Relaxed structures from a DFT study of an adlayer of C2H5 on Al-terminated γ-TiAl(110)

They can include metastable forms and reference structures, such as a clean host or a free molecule. Learned potentials proposed many of the starting structures, and made any amorphous part.

A slab (Al48C12H30Ti36), relaxed in rev-vdW-DF2 with the first 48 atoms held:
126
Lattice="12.1905 0 0 -4.0635 11.2331 0 0 0 27.5" pbc="T T F"
Al 0 1.404 6
Al 4.064 1.404 6
Al 8.127 1.404 6
Al 0 4.212 6
Al 4.064 4.212 6
Al 8.127 4.212 6
Al 0 7.021 6
Al 4.064 7.021 6
Al 8.127 7.021 6
Al 0 9.829 6
Al 4.064 9.829 6
Al 8.127 9.829 6
Ti 2.032 0 7.404
Ti 6.095 0 7.404
Ti 10.159 0 7.404
Ti 2.032 2.808 7.404
Ti 6.095 2.808 7.404
Ti 10.159 2.808 7.404
Ti -2.032 5.617 7.404
Ti 2.032 5.617 7.404
Ti 6.095 5.617 7.404
Ti -2.032 8.425 7.404
Ti 2.032 8.425 7.404
Ti 6.095 8.425 7.404
Al 0 1.404 8.808
Al 4.064 1.404 8.808
Al 8.127 1.404 8.808
Al 0 4.212 8.808
Al 4.064 4.212 8.808
Al 8.127 4.212 8.808
Al 0 7.021 8.808
Al 4.064 7.021 8.808
Al 8.127 7.021 8.808
Al 0 9.829 8.808
Al 4.064 9.829 8.808
Al 8.127 9.829 8.808
Ti 2.032 0 10.212
Ti 6.095 0 10.212
Ti 10.159 0 10.212
Ti 2.032 2.808 10.212
Ti 6.095 2.808 10.212
Ti 10.159 2.808 10.212
Ti -2.032 5.617 10.212
Ti 2.032 5.617 10.212
Ti 6.095 5.617 10.212
Ti -2.032 8.425 10.212
Ti 2.032 8.425 10.212
Ti 6.095 8.425 10.212
Al 0.02 1.408 11.611
Al 4.058 1.407 11.617
Al 0.007 4.243 11.6
Al 4.063 4.208 11.613
Al 8.122 4.174 11.626
Al 0.006 7.033 11.617
Al 8.115 7 11.633
Al 8.136 9.815 11.59
Al 4.063 9.859 11.634
Al 8.122 1.394 11.706
Al 4.068 7.038 11.657
Al -0.002 9.833 11.653
Ti 10.247 2.823 13.017
Ti 1.99 2.852 13.004
Ti 6.095 5.545 13.04
Ti 10.14 5.609 13.017
Ti 2.041 5.659 13.012
Ti -2.047 8.409 13.004
Ti 6.117 8.43 13.016
Ti -2.047 11.207 13.005
Ti 6.192 11.232 13.023
Ti 6.04 2.77 13.128
Ti 2.025 8.508 13.072
Ti 5.997 0.01 13.164
Al 8.205 4.148 14.298
Al 3.977 4.233 14.298
Al 0.015 4.269 14.311
Al -0.01 7.014 14.32
Al 8.164 9.816 14.292
Al 4.159 9.894 14.301
Al 3.834 1.434 14.353
Al 0.019 1.409 14.704
Al 4.287 7.045 14.717
Al 7.987 6.983 14.698
Al -0.218 9.784 14.701
Al 9.139 1.414 15.045
H 6.568 2.271 15.004
H 6.392 0.462 15.13
C 5.792 1.433 15.11
C 5.291 1.636 16.575
C 0.299 1.359 16.706
C 8.075 7.023 16.713
C 4.034 7.11 16.716
C -0.084 9.689 16.722
H 4.255 1.289 16.75
H 5.318 2.706 16.827
H 1.221 0.766 16.855
H 3.095 7.66 16.906
C 8.757 1.431 17.005
H 1.28 3.296 16.989
H 9.006 6.506 17.009
H 0.58 7.614 16.968
H -1.186 7.815 17.038
H 8.836 9.055 17.046
H 0.889 10.115 17.022
H 3.189 5.12 17.077
H 7.242 6.387 17.067
H 4.849 7.743 17.111
H 7.064 8.93 17.089
H -0.863 10.353 17.14
H 11.678 0.768 17.168
H 7.907 2.098 17.224
H 5.915 1.084 17.293
H -0.473 3.339 17.26
H 4.955 5.202 17.271
C -0.229 8.284 17.317
H 3.636 10.751 17.269
H 9.639 1.944 17.432
C 0.431 2.72 17.398
C 4.016 5.759 17.436
C 7.997 8.407 17.362
H 5.384 10.646 17.509
C 8.572 0.062 17.673
H -0.177 8.286 18.419
H 0.594 2.63 18.485
H 3.889 5.863 18.527
H 8.032 8.363 18.465
H 8.426 0.144 18.763

A slab (Al48C12H30Ti36), relaxed in rev-vdW-DF2 with the first 48 atoms held:
126
Lattice="12.1905 0 0 -4.0635 11.2331 0 0 0 27.5" pbc="T T F"
Al 0 1.404 6
Al 4.064 1.404 6
Al 8.127 1.404 6
Al 0 4.212 6
Al 4.064 4.212 6
Al 8.127 4.212 6
Al 0 7.021 6
Al 4.064 7.021 6
Al 8.127 7.021 6
Al 0 9.829 6
Al 4.064 9.829 6
Al 8.127 9.829 6
Ti 2.032 0 7.404
Ti 6.095 0 7.404
Ti 10.159 0 7.404
Ti 2.032 2.808 7.404
Ti 6.095 2.808 7.404
Ti 10.159 2.808 7.404
Ti -2.032 5.617 7.404
Ti 2.032 5.617 7.404
Ti 6.095 5.617 7.404
Ti -2.032 8.425 7.404
Ti 2.032 8.425 7.404
Ti 6.095 8.425 7.404
Al 0 1.404 8.808
Al 4.064 1.404 8.808
Al 8.127 1.404 8.808
Al 0 4.212 8.808
Al 4.064 4.212 8.808
Al 8.127 4.212 8.808
Al 0 7.021 8.808
Al 4.064 7.021 8.808
Al 8.127 7.021 8.808
Al 0 9.829 8.808
Al 4.064 9.829 8.808
Al 8.127 9.829 8.808
Ti 2.032 0 10.212
Ti 6.095 0 10.212
Ti 10.159 0 10.212
Ti 2.032 2.808 10.212
Ti 6.095 2.808 10.212
Ti 10.159 2.808 10.212
Ti -2.032 5.617 10.212
Ti 2.032 5.617 10.212
Ti 6.095 5.617 10.212
Ti -2.032 8.425 10.212
Ti 2.032 8.425 10.212
Ti 6.095 8.425 10.212
Al 0.02 1.408 11.611
Al 4.058 1.407 11.617
Al 0.007 4.243 11.6
Al 4.063 4.208 11.613
Al 8.122 4.174 11.626
Al 0.006 7.033 11.617
Al 8.114 7 11.633
Al 8.136 9.815 11.59
Al 4.063 9.859 11.634
Al 8.122 1.394 11.706
Al 4.068 7.038 11.657
Al -0.002 9.833 11.653
Ti 10.247 2.823 13.017
Ti 1.989 2.852 13.004
Ti 6.094 5.545 13.04
Ti 10.14 5.609 13.017
Ti 2.041 5.659 13.012
Ti -2.047 8.409 13.004
Ti 6.116 8.43 13.016
Ti -2.047 11.207 13.005
Ti 6.191 11.232 13.023
Ti 6.04 2.77 13.128
Ti 2.025 8.508 13.072
Ti 5.997 0.011 13.164
Al 8.205 4.148 14.298
Al 3.977 4.233 14.298
Al 0.015 4.269 14.311
Al -0.01 7.014 14.32
Al 8.164 9.816 14.292
Al 4.159 9.894 14.301
Al 3.834 1.434 14.353
Al 0.018 1.409 14.704
Al 4.286 7.045 14.716
Al 7.987 6.983 14.698
Al -0.218 9.784 14.701
Al 9.138 1.414 15.044
H 6.568 2.271 15.004
H 6.392 0.462 15.13
C 5.792 1.433 15.11
C 5.292 1.636 16.575
C 0.297 1.359 16.706
C 8.071 7.022 16.713
C 4.029 7.11 16.715
C -0.086 9.689 16.722
H 4.255 1.289 16.75
H 5.319 2.706 16.828
H 1.22 0.767 16.856
H 3.092 7.664 16.902
C 8.757 1.432 17.005
H 1.277 3.296 16.99
H 9.001 6.506 17.012
H 0.569 7.611 16.97
H -1.197 7.82 17.036
H 8.827 9.055 17.05
H 0.889 10.111 17.023
H 3.175 5.124 17.073
H 7.238 6.385 17.064
H 4.846 7.74 17.113
H 7.056 8.927 17.087
H -0.863 10.357 17.14
H 11.676 0.767 17.168
H 7.907 2.1 17.223
H 5.915 1.083 17.293
H -0.477 3.339 17.259
H 4.942 5.198 17.272
C -0.238 8.285 17.317
H 3.635 10.752 17.269
H 9.638 1.945 17.432
C 0.428 2.72 17.397
C 4.004 5.759 17.434
C 7.989 8.405 17.363
H 5.383 10.647 17.51
C 8.571 0.064 17.672
H -0.188 8.287 18.42
H 0.59 2.63 18.486
H 3.875 5.863 18.526
H 8.02 8.36 18.466
H 8.424 0.146 18.763

A slab (Al48C12H30Ti36), relaxed in rev-vdW-DF2 with the first 48 atoms held:
126
Lattice="12.1905 0 0 -4.0635 11.2331 0 0 0 27.5" pbc="T T F"
Al 0 1.404 6
Al 4.064 1.404 6
Al 8.127 1.404 6
Al 0 4.212 6
Al 4.064 4.212 6
Al 8.127 4.212 6
Al 0 7.021 6
Al 4.064 7.021 6
Al 8.127 7.021 6
Al 0 9.829 6
Al 4.064 9.829 6
Al 8.127 9.829 6
Ti 2.032 0 7.404
Ti 6.095 0 7.404
Ti 10.159 0 7.404
Ti 2.032 2.808 7.404
Ti 6.095 2.808 7.404
Ti 10.159 2.808 7.404
Ti -2.032 5.617 7.404
Ti 2.032 5.617 7.404
Ti 6.095 5.617 7.404
Ti -2.032 8.425 7.404
Ti 2.032 8.425 7.404
Ti 6.095 8.425 7.404
Al 0 1.404 8.808
Al 4.064 1.404 8.808
Al 8.127 1.404 8.808
Al 0 4.212 8.808
Al 4.064 4.212 8.808
Al 8.127 4.212 8.808
Al 0 7.021 8.808
Al 4.064 7.021 8.808
Al 8.127 7.021 8.808
Al 0 9.829 8.808
Al 4.064 9.829 8.808
Al 8.127 9.829 8.808
Ti 2.032 0 10.212
Ti 6.095 0 10.212
Ti 10.159 0 10.212
Ti 2.032 2.808 10.212
Ti 6.095 2.808 10.212
Ti 10.159 2.808 10.212
Ti -2.032 5.617 10.212
Ti 2.032 5.617 10.212
Ti 6.095 5.617 10.212
Ti -2.032 8.425 10.212
Ti 2.032 8.425 10.212
Ti 6.095 8.425 10.212
Al 0.012 1.403 11.603
Al 4.063 1.406 11.624
Al 0.008 4.234 11.589
Al 4.061 4.208 11.619
Al 8.125 4.181 11.632
Al 0.01 7.044 11.644
Al 8.119 6.992 11.645
Al 0 9.844 11.617
Al 8.128 9.804 11.588
Al 4.065 9.854 11.63
Al 8.12 1.404 11.697
Al 4.067 7.024 11.66
Ti 1.994 2.836 12.999
Ti 10.244 2.814 13.014
Ti -2.012 5.607 13.025
Ti 2.02 5.655 13.014
Ti -2.042 8.411 13.013
Ti 6.109 8.405 13.018
Ti -2.076 11.209 13.002
Ti 6.173 11.219 13.012
Ti 6.099 5.537 13.07
Ti 2.041 8.51 13.069
Ti 6.039 0.024 13.16
Ti 6.03 2.79 13.159
Al 0.015 4.232 14.281
Al 3.947 4.231 14.308
Al 8.23 4.155 14.302
Al -0.11 9.826 14.305
Al 8.129 9.804 14.277
Al 4.172 9.877 14.3
Al 3.828 1.409 14.359
Al -0.003 1.396 14.699
Al -0.028 7.038 14.699
Al 4.033 7.044 14.69
Al 8.136 6.981 14.682
Al 9.119 1.408 15.031
H 6.447 0.485 15.116
H 6.451 2.313 15.121
C 5.768 1.402 15.158
C 5.252 1.4 16.628
C 0.309 1.363 16.697
C 0.07 7.018 16.718
C 8.104 7.012 16.703
C 4.096 7.061 16.711
H 4.559 0.563 16.82
H 1.242 0.786 16.835
H 4.73 2.34 16.869
C 8.788 1.422 17
H 1.265 3.316 16.957
H 0.935 6.387 16.992
H 7.21 6.442 17.012
H 8.98 6.428 17.039
H 3.213 7.636 17.045
H 4.982 7.653 17.001
H 7.225 8.989 17.046
H 3.24 5.086 17.13
H 5.02 5.113 17.1
H -0.83 6.485 17.074
H 1.089 8.925 17.074
H -3.188 8.978 17.073
H -0.686 9.031 17.146
H 11.703 0.762 17.171
H 7.958 2.106 17.245
H -0.485 3.338 17.246
H 6.084 1.292 17.34
H 3.642 10.759 17.288
H 9.689 1.918 17.405
C 0.428 2.73 17.378
C 4.126 5.691 17.395
C 0.178 8.387 17.394
C 8.105 8.397 17.354
H 5.394 10.622 17.47
C 8.6 0.053 17.665
H 0.604 2.649 18.464
H 4.141 5.768 18.497
H 0.214 8.315 18.495
H 8.088 8.349 18.457
H 8.491 0.13 18.76

A slab (Al48C12H30Ti36), relaxed in rev-vdW-DF2 with the first 48 atoms held:
126
Lattice="12.1905 0 0 -4.0635 11.2331 0 0 0 27.5" pbc="T T F"
Al 0 1.404 6
Al 4.064 1.404 6
Al 8.127 1.404 6
Al 0 4.212 6
Al 4.064 4.212 6
Al 8.127 4.212 6
Al 0 7.021 6
Al 4.064 7.021 6
Al 8.127 7.021 6
Al 0 9.829 6
Al 4.064 9.829 6
Al 8.127 9.829 6
Ti 2.032 0 7.404
Ti 6.095 0 7.404
Ti 10.159 0 7.404
Ti 2.032 2.808 7.404
Ti 6.095 2.808 7.404
Ti 10.159 2.808 7.404
Ti -2.032 5.617 7.404
Ti 2.032 5.617 7.404
Ti 6.095 5.617 7.404
Ti -2.032 8.425 7.404
Ti 2.032 8.425 7.404
Ti 6.095 8.425 7.404
Al 0 1.404 8.808
Al 4.064 1.404 8.808
Al 8.127 1.404 8.808
Al 0 4.212 8.808
Al 4.064 4.212 8.808
Al 8.127 4.212 8.808
Al 0 7.021 8.808
Al 4.064 7.021 8.808
Al 8.127 7.021 8.808
Al 0 9.829 8.808
Al 4.064 9.829 8.808
Al 8.127 9.829 8.808
Ti 2.032 0 10.212
Ti 6.095 0 10.212
Ti 10.159 0 10.212
Ti 2.032 2.808 10.212
Ti 6.095 2.808 10.212
Ti 10.159 2.808 10.212
Ti -2.032 5.617 10.212
Ti 2.032 5.617 10.212
Ti 6.095 5.617 10.212
Ti -2.032 8.425 10.212
Ti 2.032 8.425 10.212
Ti 6.095 8.425 10.212
Al 0.02 1.407 11.611
Al 4.057 1.407 11.617
Al 0.007 4.243 11.599
Al 4.063 4.208 11.613
Al 8.122 4.175 11.623
Al 0.006 7.034 11.616
Al 8.115 7.001 11.633
Al 8.135 9.815 11.592
Al 4.063 9.858 11.634
Al 8.122 1.393 11.705
Al 4.068 7.037 11.658
Al -0.002 9.833 11.654
Ti 10.246 2.822 13.014
Ti 1.99 2.851 13.004
Ti 6.098 5.544 13.041
Ti 10.14 5.609 13.012
Ti 2.041 5.658 13.013
Ti -2.045 8.41 13.005
Ti 6.118 8.429 13.02
Ti -2.048 11.206 13.008
Ti 6.19 11.231 13.023
Ti 6.04 2.77 13.127
Ti 2.026 8.506 13.072
Ti 5.998 0.011 13.163
Al 8.207 4.144 14.293
Al 3.977 4.231 14.298
Al 0.012 4.269 14.309
Al -0.012 7.013 14.321
Al 8.161 9.814 14.296
Al 4.155 9.892 14.301
Al 3.835 1.435 14.353
Al 0.017 1.413 14.703
Al 4.274 7.043 14.711
Al 7.99 6.984 14.701
Al -0.212 9.785 14.699
Al 9.138 1.422 15.043
H 6.572 2.27 15.001
H 6.394 0.461 15.128
C 5.795 1.433 15.109
C 5.299 1.638 16.575
C 0.295 1.385 16.706
C 8.101 7 16.716
C 4.039 7.075 16.714
C -0.069 9.691 16.72
H 4.261 1.295 16.753
H 5.331 2.708 16.829
H 1.232 0.818 16.86
H 3.024 7.463 16.915
C 8.767 1.417 17.006
H 1.224 3.349 16.984
H 9.694 5.528 17.039
H 0.55 7.602 16.963
H -1.21 7.844 17.048
H 8.702 7.879 17.01
H 0.913 10.1 17.014
H 8.059 4.843 17.108
H 3.534 4.976 17.084
H 7.075 7.199 17.075
H 4.742 7.836 17.101
H -0.835 10.37 17.14
H 11.688 0.775 17.168
H 7.91 2.071 17.24
H -0.533 3.347 17.245
H 5.268 5.34 17.244
H 5.922 1.082 17.291
C -0.24 8.291 17.318
H 3.661 10.729 17.264
H 9.645 1.937 17.433
C 0.387 2.752 17.39
C 4.257 5.74 17.429
C 8.661 5.734 17.369
H 5.414 10.628 17.469
C 8.602 0.039 17.658
H -0.177 8.293 18.42
H 0.547 2.673 18.48
H 4.132 5.821 18.523
H 8.672 5.796 18.471
H 8.476 0.105 18.752

A slab (Al48C14H35Ti36), relaxed in rev-vdW-DF2 with the first 48 atoms held:
133
Lattice="12.1905 0 0 -4.0635 11.2331 0 0 0 27.5" pbc="T T F"
Al 0 1.404 6
Al 4.064 1.404 6
Al 8.127 1.404 6
Al 0 4.212 6
Al 4.064 4.212 6
Al 8.127 4.212 6
Al 0 7.021 6
Al 4.064 7.021 6
Al 8.127 7.021 6
Al 0 9.829 6
Al 4.064 9.829 6
Al 8.127 9.829 6
Ti 2.032 0 7.404
Ti 6.095 0 7.404
Ti 10.159 0 7.404
Ti 2.032 2.808 7.404
Ti 6.095 2.808 7.404
Ti 10.159 2.808 7.404
Ti -2.032 5.617 7.404
Ti 2.032 5.617 7.404
Ti 6.095 5.617 7.404
Ti -2.032 8.425 7.404
Ti 2.032 8.425 7.404
Ti 6.095 8.425 7.404
Al 0 1.404 8.808
Al 4.064 1.404 8.808
Al 8.127 1.404 8.808
Al 0 4.212 8.808
Al 4.064 4.212 8.808
Al 8.127 4.212 8.808
Al 0 7.021 8.808
Al 4.064 7.021 8.808
Al 8.127 7.021 8.808
Al 0 9.829 8.808
Al 4.064 9.829 8.808
Al 8.127 9.829 8.808
Ti 2.032 0 10.212
Ti 6.095 0 10.212
Ti 10.159 0 10.212
Ti 2.032 2.808 10.212
Ti 6.095 2.808 10.212
Ti 10.159 2.808 10.212
Ti -2.032 5.617 10.212
Ti 2.032 5.617 10.212
Ti 6.095 5.617 10.212
Ti -2.032 8.425 10.212
Ti 2.032 8.425 10.212
Ti 6.095 8.425 10.212
Al 4.059 1.385 11.587
Al 8.123 1.415 11.611
Al 4.078 4.207 11.606
Al 8.128 4.207 11.613
Al -0.006 6.987 11.623
Al 4.078 7.036 11.582
Al -0.006 9.793 11.637
Al 8.135 9.835 11.609
Al 4.066 9.851 11.634
Al 0.001 1.424 11.689
Al -0.011 4.221 11.7
Al 8.126 7.024 11.652
Ti 10.146 0.058 13.047
Ti 2.09 2.797 13.028
Ti 6.038 2.781 13.002
Ti 2.134 5.619 12.998
Ti 6.083 5.642 12.979
Ti 2.051 8.395 13.009
Ti 6.075 8.469 12.989
Ti -1.997 11.199 13.004
Ti 2.01 11.222 12.999
Ti 10.11 2.827 13.117
Ti -2.034 8.343 13.075
Ti 10.061 5.597 13.162
Al 4.048 1.383 14.289
Al 8.034 1.389 14.294
Al 7.913 4.18 14.332
Al 0.086 6.96 14.285
Al 4.118 7.028 14.282
Al 8.14 9.834 14.279
Al 0.232 1.39 14.657
Al 4.088 4.21 14.682
Al 7.944 7.056 14.666
Al 0.198 9.785 14.709
Al 3.867 9.833 14.709
H 10.628 3.293 15.009
C 9.873 4.15 15.111
Al 1.07 4.288 15.064
H -1.701 5.111 15.122
C 9.371 3.983 16.576
C -0.034 1.248 16.672
C 4.42 4.184 16.681
C 7.723 7.179 16.677
C 4.079 9.756 16.714
C 0.074 9.884 16.72
H 9.112 2.931 16.77
H 5.445 3.78 16.785
H 8.481 4.595 16.799
H 6.978 7.988 16.799
H 7.068 10.549 16.812
H 5.037 9.251 16.928
H 2.925 0.459 16.982
H 4.678 0.757 17.028
H 11.275 1.849 16.952
C 0.732 4.575 17.017
H 4.968 6.287 16.965
H 7.215 6.269 17.043
H -0.46 6.421 17.014
H -0.713 9.182 17.044
H -3.355 10.448 16.997
H 8.89 0.536 17.126
H 0.838 1.743 17.136
H 3.756 3.432 17.145
H 1.281 6.702 17.14
H -2.661 8.335 17.111
H 3.289 9.075 17.082
H 1.027 9.47 17.098
H 7.122 0.391 17.247
C 7.95 11.065 17.229
C 3.888 0.038 17.318
H 10.143 4.284 17.301
H -0.071 3.913 17.374
C 4.301 5.526 17.407
H 3.279 5.931 17.355
C 4.008 11.099 17.446
H 1.649 4.192 17.501
C 0.472 6.021 17.452
H 9.661 6.626 17.526
C 8.966 7.478 17.514
H 7.838 11.053 18.328
H 3.868 0.025 18.422
H 4.568 5.457 18.476
H 0.371 6.119 18.547
H 4.096 10.988 18.541
H 8.72 7.712 18.564

A slab (Al48C14H35Ti36), relaxed in rev-vdW-DF2 with the first 48 atoms held:
133
Lattice="12.1905 0 0 -4.0635 11.2331 0 0 0 27.5" pbc="T T F"
Al 0 1.404 6
Al 4.064 1.404 6
Al 8.127 1.404 6
Al 0 4.212 6
Al 4.064 4.212 6
Al 8.127 4.212 6
Al 0 7.021 6
Al 4.064 7.021 6
Al 8.127 7.021 6
Al 0 9.829 6
Al 4.064 9.829 6
Al 8.127 9.829 6
Ti 2.032 0 7.404
Ti 6.095 0 7.404
Ti 10.159 0 7.404
Ti 2.032 2.808 7.404
Ti 6.095 2.808 7.404
Ti 10.159 2.808 7.404
Ti -2.032 5.617 7.404
Ti 2.032 5.617 7.404
Ti 6.095 5.617 7.404
Ti -2.032 8.425 7.404
Ti 2.032 8.425 7.404
Ti 6.095 8.425 7.404
Al 0 1.404 8.808
Al 4.064 1.404 8.808
Al 8.127 1.404 8.808
Al 0 4.212 8.808
Al 4.064 4.212 8.808
Al 8.127 4.212 8.808
Al 0 7.021 8.808
Al 4.064 7.021 8.808
Al 8.127 7.021 8.808
Al 0 9.829 8.808
Al 4.064 9.829 8.808
Al 8.127 9.829 8.808
Ti 2.032 0 10.212
Ti 6.095 0 10.212
Ti 10.159 0 10.212
Ti 2.032 2.808 10.212
Ti 6.095 2.808 10.212
Ti 10.159 2.808 10.212
Ti -2.032 5.617 10.212
Ti 2.032 5.617 10.212
Ti 6.095 5.617 10.212
Ti -2.032 8.425 10.212
Ti 2.032 8.425 10.212
Ti 6.095 8.425 10.212
Al 4.059 1.385 11.587
Al 8.123 1.415 11.611
Al 4.078 4.207 11.606
Al 8.127 4.207 11.613
Al -0.006 6.986 11.623
Al 4.078 7.036 11.582
Al -0.007 9.793 11.637
Al 8.134 9.835 11.609
Al 4.065 9.851 11.634
Al 0 1.425 11.69
Al -0.011 4.221 11.7
Al 8.126 7.024 11.652
Ti 10.144 0.058 13.046
Ti 2.09 2.796 13.029
Ti 6.038 2.781 13.002
Ti 2.135 5.619 12.999
Ti 6.083 5.643 12.979
Ti 2.051 8.394 13.007
Ti 6.074 8.47 12.989
Ti -1.998 11.199 13.005
Ti 2.01 11.223 12.998
Ti 10.109 2.827 13.116
Ti -2.034 8.343 13.075
Ti 10.06 5.598 13.162
Al 4.05 1.382 14.289
Al 8.034 1.389 14.296
Al 7.913 4.18 14.332
Al 0.087 6.959 14.284
Al 4.118 7.028 14.282
Al 8.14 9.835 14.279
Al 0.231 1.39 14.657
Al 4.09 4.21 14.682
Al 7.943 7.058 14.667
Al 0.201 9.784 14.709
Al 3.865 9.833 14.708
H 10.626 3.295 15.011
C 9.872 4.152 15.112
Al 1.07 4.289 15.065
H -1.701 5.113 15.122
C 9.371 3.989 16.578
C -0.057 1.254 16.669
C 4.423 4.183 16.681
C 7.722 7.184 16.678
C 4.06 9.753 16.715
C 0.07 9.876 16.72
H 9.107 2.939 16.773
H 5.448 3.779 16.784
H 8.484 4.605 16.8
H 6.975 7.992 16.799
H 6.992 10.583 16.798
H 11.265 1.877 16.94
H 5.029 9.272 16.939
H 2.856 0.406 16.978
H 4.596 0.766 17.038
C 0.733 4.574 17.018
H 4.969 6.287 16.962
H 7.215 6.274 17.045
H -0.459 6.419 17.018
H -0.691 9.145 17.041
H -3.436 10.434 17.002
H 8.812 0.551 17.141
H 0.823 1.726 17.142
H 3.758 3.431 17.145
H 1.282 6.701 17.142
H -2.668 8.347 17.116
H 3.284 9.05 17.072
H 1.037 9.497 17.099
H 7.047 0.358 17.242
C 7.884 11.075 17.225
C 3.831 0.019 17.32
H 10.145 4.288 17.302
H -0.069 3.911 17.374
C 4.304 5.526 17.407
H 3.281 5.929 17.358
C 3.945 11.091 17.45
H 1.651 4.191 17.501
C 0.474 6.02 17.454
H 9.662 6.638 17.528
C 8.963 7.487 17.516
H 7.76 11.066 18.323
H 3.804 0.001 18.424
H 4.575 5.456 18.475
H 0.375 6.117 18.55
H 4.024 10.979 18.545
H 8.714 7.717 18.567

A slab (Al48C14H35Ti36), relaxed in rev-vdW-DF2 with the first 48 atoms held:
133
Lattice="12.1905 0 0 -4.0635 11.2331 0 0 0 27.5" pbc="T T F"
Al 0 1.404 6
Al 4.064 1.404 6
Al 8.127 1.404 6
Al 0 4.212 6
Al 4.064 4.212 6
Al 8.127 4.212 6
Al 0 7.021 6
Al 4.064 7.021 6
Al 8.127 7.021 6
Al 0 9.829 6
Al 4.064 9.829 6
Al 8.127 9.829 6
Ti 2.032 0 7.404
Ti 6.095 0 7.404
Ti 10.159 0 7.404
Ti 2.032 2.808 7.404
Ti 6.095 2.808 7.404
Ti 10.159 2.808 7.404
Ti -2.032 5.617 7.404
Ti 2.032 5.617 7.404
Ti 6.095 5.617 7.404
Ti -2.032 8.425 7.404
Ti 2.032 8.425 7.404
Ti 6.095 8.425 7.404
Al 0 1.404 8.808
Al 4.064 1.404 8.808
Al 8.127 1.404 8.808
Al 0 4.212 8.808
Al 4.064 4.212 8.808
Al 8.127 4.212 8.808
Al 0 7.021 8.808
Al 4.064 7.021 8.808
Al 8.127 7.021 8.808
Al 0 9.829 8.808
Al 4.064 9.829 8.808
Al 8.127 9.829 8.808
Ti 2.032 0 10.212
Ti 6.095 0 10.212
Ti 10.159 0 10.212
Ti 2.032 2.808 10.212
Ti 6.095 2.808 10.212
Ti 10.159 2.808 10.212
Ti -2.032 5.617 10.212
Ti 2.032 5.617 10.212
Ti 6.095 5.617 10.212
Ti -2.032 8.425 10.212
Ti 2.032 8.425 10.212
Ti 6.095 8.425 10.212
Al 0.006 1.397 11.627
Al 8.112 1.402 11.601
Al 4.05 4.209 11.619
Al 8.14 4.226 11.584
Al 0.01 7.027 11.616
Al 8.142 7.055 11.612
Al 0 9.825 11.616
Al 4.052 9.793 11.606
Al 4.065 1.399 11.671
Al -0.004 4.21 11.673
Al 4.04 6.997 11.669
Al 8.147 9.856 11.686
Ti 6.125 5.595 12.936
Ti 10.086 0.026 12.964
Ti 6.144 2.801 12.988
Ti 10.095 2.821 12.986
Ti 10.133 5.654 13.028
Ti 6.101 8.425 12.985
Ti 2.079 11.192 13.032
Ti 2.086 0.014 13.127
Ti 2.023 2.808 13.105
Ti 1.983 5.58 13.129
Ti 2.031 8.367 13.111
Ti -2.017 8.482 13.119
Al -0.129 1.373 14.284
Al 4.183 4.228 14.273
Al 8.141 4.256 14.3
Al -0.089 7.002 14.304
Al 8.043 7.039 14.322
Al 4.151 9.789 14.31
Al 0.122 9.857 14.303
Al -0.165 4.151 14.644
Al 4.423 1.45 14.728
Al 8.016 1.393 14.694
H 2.636 7.826 14.932
H -2.596 9.031 14.972
Al 7.018 9.852 15.05
H 2.443 6.008 15.058
C 1.856 6.992 15.081
Al 5.188 7.02 15.051
C -1.819 9.865 15.091
H -2.417 10.84 15.081
C 1.491 7.186 16.581
C -1.362 9.683 16.57
C 8.093 1.436 16.709
C 4.151 1.551 16.734
C -0.395 4.082 16.658
H -1.196 3.331 16.795
H 1.342 8.256 16.788
H -1.406 8.616 16.839
H -0.332 10.03 16.765
H 3.789 3.701 16.915
H 0.576 6.649 16.877
H 3.112 1.259 16.963
H 9.081 1.841 16.989
H 7.354 2.183 17.049
H -0.835 5.033 17.012
C 5.018 6.784 17.034
C 7.391 9.91 17.015
H 1.285 2.76 17.111
H 4.507 10.563 17.097
H 0.421 0.54 17.174
H 4.802 0.79 17.201
H 5.486 3.241 17.151
H 6.652 5.33 17.21
H 2.298 6.827 17.237
H 8.207 9.204 17.247
H 2.777 10.933 17.173
C 4.449 2.923 17.342
H 4.226 6.05 17.258
H -2.004 10.247 17.263
C 7.841 0.099 17.412
H 1.627 4.464 17.408
H 10.886 0.738 17.487
C 0.838 3.699 17.476
H 7.166 7.006 17.466
H 4.705 7.734 17.504
H 6.493 9.465 17.482
C 11.734 0.051 17.632
C 6.343 6.295 17.642
H 4.291 2.947 18.435
H 7.914 0.172 18.512
H 0.609 3.559 18.548
H 6.266 6.155 18.733
H 7.864 11.227 18.717
